Relaxed point defects in Hf5Cu3Ir2AlSn4 (Cmc21)

Each is one defect in a periodic cell, named by the atoms that it adds and removes. Nearby atoms may have rearranged, and its site needn't be the most stable one. Unless it was free, the lattice is the bulk crystal's, which may come from another functional.

One Cu vacancy (Al4Cu11Hf20Ir8Sn16), relaxed in r2SCAN:
59
Lattice="0 7.5751 6.764 0 7.5751 -6.764 -10.9281 -11.3627 0" pbc="T T T"
Cu -4.408 2.522 -6.327
Hf -10.916 -3.759 -5.299
Hf -8.796 -0.065 -5.246
Hf -2.09 3.748 -5.238
Sn -6.488 -1.209 -3.698
Al -10.918 -1.277 -3.626
Sn -4.422 2.576 -3.649
Sn -2.157 6.278 -3.627
Cu -0.005 4.958 -3.026
Ir -8.777 -2.438 -2.95
Cu -6.544 1.253 -2.941
Ir -2.132 1.358 -2.937
Cu -4.386 5.053 -2.906
Ir -2.134 8.931 -2.949
Hf -10.923 -3.804 -1.916
Hf -8.833 0.04 -1.859
Hf -4.269 -0.004 -1.868
Hf -6.664 3.758 -1.878
Hf -4.261 7.583 -1.881
Hf -6.664 -3.822 -1.843
Hf -2.103 3.844 -1.823
Sn -4.428 -2.575 -0.267
Sn -8.773 -2.485 -0.25
Sn -6.495 1.221 -0.254
Sn -6.51 -6.497 -0.224
Al -10.922 -6.286 -0.227
Sn -2.155 1.301 -0.243
Sn -8.706 5.133 -0.226
Sn -4.526 5.069 -0.233
Sn -2.165 8.875 -0.238
Al -0.002 12.652 -0.239
Ir -8.778 -5.133 0.433
Ir -2.139 -1.344 0.442
Ir -8.792 2.439 0.434
Cu -4.37 2.552 0.435
Cu -0.002 2.625 0.363
Ir -2.135 6.224 0.435
Cu -0.004 10.2 0.363
Cu -6.548 -1.262 0.453
Hf -10.923 -3.767 1.466
Hf -6.661 -3.79 1.501
Hf -8.845 -0.033 1.523
Hf -4.27 0.015 1.506
Hf -2.098 3.756 1.523
Hf -6.673 3.874 1.485
Hf -4.308 7.559 1.502
Sn -8.777 -5.098 3.13
Sn -6.5 -1.215 3.122
Sn -8.756 2.494 3.132
Sn -4.447 2.582 3.106
Sn -2.157 6.291 3.138
Al 0 10.075 3.151
Cu -0.004 4.957 3.749
Ir -8.785 -2.445 3.829
Cu -4.382 5.054 3.83
Cu -6.549 1.25 3.863
Hf -10.904 -3.797 4.875
Hf -8.856 0.048 4.899
Hf -2.089 3.826 4.901
